Relaxed structures: amorphous As21Ge15Te64

A learned potential made each cell by melting and quenching, and DFT then relaxed it at 0 K.

A cell of the glass, with its volume free (As20Ge15Te62), relaxed in r2SCAN+rVV10:
97
Lattice="14.8148 0 0 0 14.8148 0 0 0 14.8148" pbc="T T T"
Te 14.002 9.016 0.026
Ge 8.4 9.518 0.442
Te 14.053 13.282 0.461
Te 1.321 6.714 0.756
As 10.872 6.664 0.938
Te 8.261 6.791 0.89
Te 2.542 11.563 0.923
Te 1.237 2.659 1.19
As 9.127 3.524 1.524
As 4.346 9.721 1.541
Te 11.157 10.531 1.575
Te 9.85 1.001 1.68
As 1.473 0.17 2.064
Te 7.172 0.415 2.069
Te 3.239 5.166 2.171
As 10.689 5.038 2.78
Te 14.232 11.874 2.796
Te 3.962 14.492 2.776
As 5.674 11.363 2.954
As 10.215 12.525 3.009
Te 13.159 4.154 3.095
Te 7.582 9.595 3.27
Te 7.222 3.681 3.445
Te 4.88 6.999 3.538
Te 12.832 0.663 3.589
Te 14.297 8.097 4.154
Te 2.816 8.77 4.244
As 12.353 12.994 4.295
As 0.5 0.271 4.358
Te 11.554 8.043 4.559
Ge 7.245 1.128 4.699
As 9.247 11.089 4.797
Te 4.526 1.354 4.91
Te 1.14 2.788 4.93
Ge 4.501 10.642 5.064
Te 8.244 5.631 5.255
Te 7.602 12.925 5.601
Te 10.389 2.099 5.683
As 12.669 4.569 5.667
Ge 14.507 6.249 6.039
Te 2.291 5.673 6.227
Te 3.505 12.669 6.379
Te 14.63 11.655 6.544
As 13.922 2.625 6.615
Te 6.118 9.377 6.684
Ge 8.911 3.839 7.034
Ge 11.664 8.691 7.129
Te 10.454 14.686 7.284
As 5.427 5.115 7.49
Te 12.007 11.307 7.465
Te 6.659 2.842 8.016
As 1.313 10.038 8.042
Ge 6.626 11.75 7.97
Te 13.653 7.424 8.218
Te 9.421 7.988 8.378
Ge 4.136 8.363 8.448
Te 3.071 1.909 8.505
As 3.177 4.568 8.486
Te 10.439 5.083 8.719
Te 9.042 10.82 8.804
As 2.749 11.906 8.828
Te 14.406 3.978 8.862
As 12.173 0.73 9.155
Te 14.535 14.226 9.225
Te 5.921 6.626 9.594
Te 7.505 14.051 10.046
Te 4.517 10.465 10.131
Ge 1.242 2.498 10.269
Ge 0.265 9.85 10.291
Te 12.475 10.087 10.5
As 9.725 3.119 10.714
Te 1.368 7.55 10.927
Te 11.317 13.812 10.931
As 5.177 14.637 11.118
As 0.029 0.771 11.506
Te 12.302 2.871 11.534
Te 5.807 2.389 11.688
Te 8.625 11.274 11.806
Te 9.203 0.479 11.968
Te 12.671 6.23 11.957
Te 0.88 11.731 11.971
Te 1.849 4.191 12.182
Te 8.751 4.541 12.66
Ge 12.351 8.712 12.712
Te 9.634 8.755 12.653
Te 2.227 14.783 12.83
Te 4.945 7.161 13.414
Ge 2.408 7.847 13.375
Te 5.137 13.326 13.398
Ge 11.08 5.231 13.75
Ge 2.648 2.353 13.828
Ge 1.447 10.092 13.878
Te 5.798 9.731 14.024
Te 11.575 12.181 14.248
Te 5.196 2.512 14.335
Te 12.185 2.924 14.3
Te 7.684 12.667 14.319

A cell of the glass, with its volume free (As22Ge15Te66), relaxed in r2SCAN+rVV10:
103
Lattice="15.0422 0 0 0 15.0422 0 0 0 15.0422" pbc="T T T"
Te 9.423 7.183 0.248
As 3.805 13.384 0.21
Te 6.008 5.646 0.318
Te 11.962 0.397 0.49
As 12.005 10.326 0.529
Te 0.489 6.889 0.663
Te 0.753 1.281 0.788
As 14.91 12.002 1.006
Te 5.067 2.045 1.146
Ge 2.354 5.29 1.435
Ge 3.112 0.336 1.477
As 11.568 8.084 1.523
Te 13.095 4.21 1.622
Te 3.073 9.627 1.693
Ge 2.271 12.114 1.695
Te 10.434 12.07 1.705
Te 8.676 3.025 1.822
Te 6.862 9.591 2.263
Ge 10.601 1.383 2.487
Te 1.217 3.466 2.919
Te 6.042 12.934 2.931
Ge 1.004 8.248 3.014
Te 9.42 5.319 3.225
Te 14.318 10.294 3.153
Ge 9.087 10.496 3.306
Te 3.874 6.193 3.395
As 2.99 0.188 3.928
Te 12.465 2.635 3.891
Te 10.741 8.556 3.947
Te 13.781 13.878 3.922
Te 9.449 14.719 4.028
As 2.413 12.826 4.055
Te 3.787 3.488 4.216
As 5.45 0.123 4.292
Te 14.238 6.512 4.497
Te 6.582 8.133 4.641
As 4.548 11.759 4.768
Ge 10.233 3.797 5.247
Ge 0.181 11.865 5.212
As 8.389 11.845 5.3
Ge 11.611 13.986 5.38
Te 6.429 4.148 6.044
Ge 14.983 3.562 6.113
Te 2.21 8.888 6.11
Te 11.665 5.801 6.398
Ge 7.392 9.84 6.44
Te 10.77 11.714 6.478
Te 5.222 13.664 6.472
Te 0.178 0.799 6.657
Ge 14.948 7.715 6.668
Te 12.007 0.806 7.206
Te 5.518 6.454 7.309
As 9.153 8.527 7.527
Te 13.697 9.999 7.477
Te 1.908 4.664 7.622
Te 9.238 0.878 7.759
Te 5.205 2.353 7.894
Te 13.059 4.063 8.046
Te 5.29 10.3 7.968
Ge 1.176 10.13 8.204
As 7.861 6.605 8.477
As 0.016 6.195 8.69
Te 2.312 12.382 8.884
As 8.909 13.659 9.128
Te 0.704 1.185 9.352
Te 7.158 3.17 9.757
Te 9.111 9.811 9.808
Te 11.324 12.9 9.814
Te 12.465 7.855 9.915
Te 1.515 8.186 9.983
Te 3.908 0.268 10.096
Te 0.169 13.596 10.25
Te 10.106 4.557 10.441
Ge 6.275 10.56 10.437
Te 7.043 7.852 10.719
Te 4.372 6.033 10.775
Te 5.875 13.545 11.17
As 8.177 14.853 11.183
Te 11.07 1.967 11.483
As 10.769 6.797 11.643
Ge 14.417 8.231 11.737
Te 3.754 10.543 11.729
As 5.575 3.846 11.764
Te 14.286 10.931 12.026
Te 14.299 4.661 12.291
Te 11.577 14.116 12.343
Te 2.783 1.149 12.513
As 13.373 2.285 12.811
As 9.059 13.289 12.913
Te 7.618 4.742 13.121
Te 2.749 6.624 13.09
Te 11.097 10.046 13.131
As 2.408 13.615 13.155
As 8.781 8.914 13.42
Te 12.287 6.018 13.655
Te 5.02 9.035 13.673
Te 5.815 0.753 13.796
Te 0.04 14.162 14.066
Te 0.96 10.398 14.209
Te 7.175 10.844 14.259
As 3.77 4.566 14.513
As 11.758 2.904 14.616
Te 8.151 14.689 14.971

A cell of the glass, with its volume free (As20Ge15Te62), relaxed in r2SCAN+rVV10:
97
Lattice="14.8014 0 0 0 14.8014 0 0 0 14.8014" pbc="T T T"
Te 7.503 6.33 0.16
Ge 3.918 5.222 0.323
Te 8.493 9.05 0.287
Ge 0.622 10.522 0.37
Te 2.452 12.404 0.938
Te 6.059 13.692 1.041
Te 12.841 5.014 1.414
Te 1.717 6.251 1.443
Te 1.617 2.243 1.603
Te 5.386 3.786 2.082
As 10.688 6.587 2.123
As 6.654 9.962 2.115
As 7.978 12.034 2.31
Ge 13.968 14.536 2.389
Te 11.389 14.287 2.464
Te 14.055 10.325 2.62
Te 3.343 9.633 3.074
As 12.518 3.025 3.249
Te 9.578 4.444 3.151
Te 4.522 7.078 3.354
As 14.711 1.817 3.545
Ge 3.339 2.847 3.463
Te 0.397 12.571 3.719
Te 7.651 0.76 3.755
Te 11.167 8.063 4.263
Te 7.609 9.565 4.528
Ge 7.667 13.006 4.538
Te 3.596 0.464 4.603
Te 13.428 4.768 5.014
Te 7.78 5.482 5.033
Ge 11.089 14.663 5.048
Te 2.232 4.361 5.295
Ge 5.562 8.236 5.473
Te 9.411 1.782 5.634
Te 9.948 12.474 5.831
Te 3.227 9.727 5.883
As 3.906 12.304 5.98
Ge 9.839 6.735 6.079
Te 13.137 0.59 6.468
As 6.359 12.043 6.466
As 1.851 1.199 6.574
Te 13.55 9.036 6.682
As 4.167 4.005 7.041
Te 11.483 4.843 7.041
As 14.21 13.035 7.144
Te 6.241 6.816 7.564
As 3.991 1.586 7.734
Te 8.724 8.39 7.8
Te 14.233 6.39 7.983
Te 6.632 14.035 8.122
Te 11.218 10.178 8.165
As 1.394 14.163 8.216
As 3.002 12.233 8.288
Te 0.449 3.629 8.563
Te 1.896 7.658 8.896
Te 0.24 9.987 8.868
As 2.823 4.645 9.054
Te 5.613 10.217 9.121
As 10.933 13.837 9.183
Te 9.108 4.704 9.302
As 13.078 12.571 9.304
As 4.994 12.773 9.721
Te 6.124 3.124 9.823
Te 9.355 11.825 9.872
As 3.568 2.474 10.082
Te 10.359 2.403 10.402
Te 11.689 7.916 10.524
Te 14.15 14.565 10.836
Te 14.373 3.009 11.388
Ge 4.745 9.665 11.529
Te 11.472 14.533 11.726
Te 4.858 7.101 11.844
Te 2.23 10.504 11.784
Te 7.508 14.427 11.77
Te 8.452 5.673 11.925
Te 9.457 8.869 11.884
Ge 10.781 11.239 12.098
Ge 8.52 1.97 12.233
Te 0.002 5.777 12.195
Te 3.317 14.671 12.211
As 6.73 3.651 12.324
Ge 12.403 6.764 12.746
Te 2.907 3.867 13.182
Te 13.491 10.876 13.311
Ge 3.458 12.296 13.318
Te 5.832 11.16 13.4
Te 10.905 4.888 13.916
Te 13.074 1.863 13.98
Te 1.866 8.339 14.215
Te 4.674 1.104 14.313
Ge 8.163 14.102 14.266
Ge 0.537 4.279 14.529
As 5.124 7.326 14.488
Te 9.786 12.025 14.524
Te 12.436 8.691 14.625
Te 14.66 14.458 14.643
Te 9.296 1.648 14.713

A cell of the glass, with its volume free (As22Ge15Te66), relaxed in r2SCAN+rVV10:
103
Lattice="15.0837 0 0 0 15.0837 0 0 0 15.0837" pbc="T T T"
As 5.888 3.668 0.022
Te 10.707 4.42 0.159
Te 6.718 10.113 0.329
As 12.801 2.743 0.59
Te 14.655 10.708 0.696
As 11.089 8.386 0.918
Te 4.03 15.029 0.866
Te 14.777 4.31 1.32
Ge 0.022 8.175 1.37
As 11.521 10.757 1.642
Te 7.69 13.616 1.594
Te 8.978 2.828 1.8
Te 13.937 14.669 1.905
Te 4.094 9.385 2.09
Te 7.471 6.722 2.278
Te 1.832 1.439 2.358
Te 5.072 3.579 2.545
Te 12.865 7.359 2.545
Te 11.319 14.011 2.502
Te 6.229 0.631 2.727
Te 9.23 10.288 2.864
Te 3.136 5.576 2.96
Te 3.176 12.86 3.276
Ge 5.242 7.387 3.414
Te 10.918 1.677 3.492
Te 1.661 8.579 3.492
Ge 0.61 11.208 3.91
As 14.69 13.892 4.307
Te 0.106 2.811 4.375
As 1.919 14.865 4.403
Te 10.76 4.603 4.56
Te 6.571 12.094 4.609
As 9.174 11.747 5.034
Te 8.384 0.363 5.108
Ge 2.215 4.093 5.192
Te 13.221 10.192 5.171
Te 9.816 7.528 5.397
As 7.353 4.142 5.567
Te 14.597 6.315 5.586
Te 3.935 2.28 5.818
Te 13.482 0.497 5.972
Te 5.389 7.476 6.019
Te 2.376 11.361 5.988
Ge 7.786 6.357 6.484
Te 6.32 14.096 6.567
Te 12.311 4.385 6.814
Ge 8.496 2.4 6.865
Ge 14.257 8.549 6.914
Te 9.079 9.842 6.851
Te 11.688 13.612 6.892
As 1.547 5.548 7.122
As 5.441 3.92 7.209
As 13.673 11.96 7.229
Te 1.247 9.699 8.045
Te 10.74 2.358 8.11
Te 2.716 14.145 8.163
Te 0.617 3.463 8.417
Te 6.532 1.832 8.501
Te 12.35 8.147 8.656
Te 8.429 6.638 8.969
Ge 12.361 10.735 8.997
As 10.068 11.58 9.335
Te 4.721 7.865 9.479
Te 0.407 13.21 9.514
Te 6.419 11.937 9.73
As 6.121 5.674 9.904
Te 8.894 0.008 10.122
Te 14.188 0.384 10.299
Te 3.298 0.714 10.264
Te 0.41 7.297 10.43
Ge 14.845 4.775 10.552
Te 12.281 5.107 10.864
Te 9.53 9.597 11.003
As 3.238 11.529 11.016
Ge 2.909 6.935 11.143
Te 10.879 13.406 11.083
As 6.631 14.158 11.114
Te 13.47 11.174 11.347
Te 3.613 4.467 11.383
As 11.808 2.618 11.482
As 5.385 10.506 11.729
Te 7.637 3.049 12.078
Ge 6.865 5.569 12.292
Te 3.334 13.824 12.31
Te 0.713 3.51 12.627
As 1.651 10.397 12.61
Ge 11.428 10.185 12.695
As 7.72 12.942 12.971
Ge 9.999 2.825 13.131
Te 14.152 14.95 13.064
Ge 13.501 2.413 13.286
Te 8.747 6.999 13.387
Te 3.159 8.363 13.367
As 5.565 11.964 13.74
Te 12.46 8.075 13.789
As 4.999 5.752 13.959
Te 10.29 0.431 14.064
Te 4.052 2.101 14.061
As 7.722 14.98 14.41
Te 10.86 11.995 14.496
Te 0.647 6.254 14.658
Ge 6.679 7.474 14.956
Te 2.08 11.546 14.956

A cell of the glass, with its volume free (As20Ge15Te62), relaxed in r2SCAN+rVV10:
97
Lattice="14.8431 0 0 0 14.8431 0 0 0 14.8431" pbc="T T T"
Te 14.052 4.866 0.012
Te 3.637 7.33 0.173
As 10.536 5.73 0.595
Te 11.324 12.21 0.586
Te 1.592 1.575 0.725
Te 9.534 8.113 1
Te 5.144 3.56 1.118
As 2.195 9.305 1.243
Te 1.305 4.16 1.679
Ge 6.909 5.499 1.656
As 13.346 8.145 1.665
As 13.533 1.032 1.874
As 6.391 12.961 1.864
As 12.61 5.794 1.989
Ge 5.991 9.176 2.244
Te 9.112 4.272 2.342
Ge 12.807 13.476 2.34
Te 7.944 0.171 2.508
Te 7.938 10.954 2.617
Te 0.292 12.291 2.839
Ge 5.916 1.806 2.891
Te 0.792 7.703 2.92
Te 3.825 10.398 3.024
Te 3.788 0.323 3.186
Te 11.768 2.274 3.386
Te 11.615 8.905 3.576
Te 6.118 6.994 3.651
Te 11.005 13.298 4.199
Te 0.641 1.06 4.823
Te 6.383 3.331 4.989
As 13.547 9.884 5.082
Ge 0.602 13.288 5.243
As 3.75 3.412 5.271
Te 14.015 5.753 5.418
Te 11.216 5.553 5.534
As 13.105 1.91 5.637
Ge 4.397 14.642 5.664
Te 9.236 9.225 5.888
Te 6.926 14.051 6.037
Te 2.93 12.544 6.229
Ge 12.203 14.517 6.152
Te 1.656 9.238 6.452
Te 9.035 1.921 6.749
Ge 14.156 8.064 6.653
Te 3.44 5.482 6.853
As 3.339 1.655 7.008
Te 12.171 11.085 6.961
Te 6.854 9.731 7.21
As 13.922 13.13 7.203
Te 7.238 5.884 7.375
Ge 10.402 7.389 7.42
Te 10.939 3.742 7.861
Te 10.294 14.604 7.93
Te 0.699 3.67 8.086
Te 3.65 8.857 8.336
Te 5.488 2.142 8.514
Ge 5.238 4.866 8.707
Te 6.395 13.636 8.72
Te 12.548 8.32 8.843
Te 13.781 1.697 9.069
As 9.156 6.186 9.21
Te 7.861 11.254 9.294
Te 13.273 5.651 9.757
Te 0.486 11.114 9.756
Te 2.59 14.532 9.872
As 3.105 10.919 9.958
As 2.384 3.669 10.149
Te 9.07 8.457 10.487
Te 8.058 2.785 10.605
Te 10.828 2.664 10.814
As 4.428 1.231 10.852
Ge 4.727 6.176 10.85
As 0.345 0.54 10.953
Te 2.101 6.169 10.987
Te 5.674 8.653 11.073
Te 11.73 13.461 11.263
Ge 8.935 13.231 11.506
Te 11.887 10.535 11.776
As 0.869 2.757 11.88
Te 11.565 5.296 11.948
As 3.208 9.374 11.865
Ge 14.457 10.868 12.206
Te 4.971 13.361 12.605
Te 5.464 5.062 13.061
Te 0.214 8.467 13.073
Te 3.014 2.096 13.206
Te 7.138 2.546 13.212
Te 12.338 7.983 13.321
Te 8.625 11.144 13.295
Te 8.735 0.07 13.679
Te 3.472 11.231 13.688
Te 0.241 12.935 13.748
Ge 12.585 13.736 13.725
Ge 7.029 12.978 14.234
Te 12.407 1.405 14.344
As 7.431 6.821 14.442
As 5.853 8.723 14.652

A cell of the glass, with its volume free (As22Ge15Te66), relaxed in r2SCAN+rVV10:
103
Lattice="15.2298 0 0 0 15.2298 0 0 0 15.2298" pbc="T T T"
Te 5.681 7.474 0.095
Te 9.884 8.243 0.253
Te 1.791 1.076 0.463
Te 2.527 5.154 0.737
Te 11.853 14.441 0.662
As 14.716 8.396 1.026
Te 0.532 13.049 1.203
Te 8.51 4.393 1.412
Te 4.813 11.135 1.65
As 13.714 2.828 1.943
Ge 2.788 2.939 2.015
As 4.818 13.708 2.175
Te 5.232 2.108 2.336
Ge 12.152 0.959 2.523
Te 12.3 4.942 2.572
Te 10.729 12.497 2.65
Te 7.391 13.965 2.794
Te 6.227 4.748 2.909
Te 0.732 6.909 2.861
Te 15.104 11.236 3.179
Te 9.899 1.778 3.595
Te 8.019 7.221 3.694
Te 4.095 7.913 3.938
As 1.301 2.805 4.014
Ge 12.984 12.541 4.026
Te 3.864 12.242 4.203
Te 13.751 15.044 4.234
Ge 10.919 3.985 4.643
Te 12.1 7.641 4.605
Te 9.09 10.87 4.569
Te 2.257 0.585 4.978
Te 14.772 8.3 5.042
As 2.251 4.839 5.066
As 6.347 8.783 5.052
Ge 7.289 14.294 5.346
Te 8.987 5.464 5.743
Ge 11.037 9.72 5.797
Te 6.607 1.566 6.02
Te 2.924 9.266 6.036
As 9.633 14.025 6.177
Te 12.715 11.609 6.441
Te 5.435 12.87 6.523
Te 4.215 4.15 6.63
Ge 3.933 1.571 6.66
Te 12.299 3.511 6.807
Te 0.379 5.391 6.788
As 9.761 1.002 7.304
Te 6.301 7.386 7.315
As 3.648 7.382 7.711
Te 13.66 14.893 7.691
As 8.054 10.542 7.774
Ge 11.611 5.87 8.119
Te 10.154 9.013 8.166
Ge 8.966 12.792 8.202
Te 0.161 3.037 8.268
As 7.581 1.237 8.52
Te 1.826 13.618 8.531
Ge 11.426 0.165 8.963
Te 3.523 0.51 9.04
Te 9.453 4.512 9.096
Te 6.827 14.018 9.136
Te 4.464 11.181 9.606
As 15.15 7.134 9.687
Te 14.166 10.614 9.661
As 15.064 14.696 9.883
As 2.113 3.509 10.014
Te 3.281 8.72 9.966
Te 10.712 13.164 10.135
Te 7.099 10.398 10.27
Te 5.738 5.85 10.403
Te 13.216 5.473 10.455
As 8.332 6.349 10.587
Te 12.109 1.861 10.818
Te 5.502 3.155 11.109
Te 1.772 5.934 11.108
As 14.133 12.753 11.211
As 0.118 9.007 11.35
Te 11.368 7.704 11.441
Te 9.958 10.188 11.796
Te 0.841 2.222 11.928
Te 8.674 0.191 12.11
Te 1.222 12.613 12.406
Te 4.312 0.131 12.456
As 11.242 0.328 12.789
Te 8.244 4.894 12.835
Ge 13.451 8.456 12.852
As 6.976 13.018 13.072
As 6.284 9.077 13.302
Ge 2.851 2.031 13.539
Te 10.959 4.481 13.508
Te 4.23 4.243 13.645
Te 4.905 11.255 13.884
Ge 8.578 9.898 13.981
Te 12.961 10.691 14.177
Te 7.604 1.399 14.407
Te 14.016 6.522 14.546
Ge 0.26 11.367 14.485
As 5.81 14.71 14.52
As 10.871 2.033 14.581
Te 13.46 2.57 14.556
Te 1.66 9.243 15.036
Te 8.621 12.314 14.969
Ge 8.065 6.434 15.056
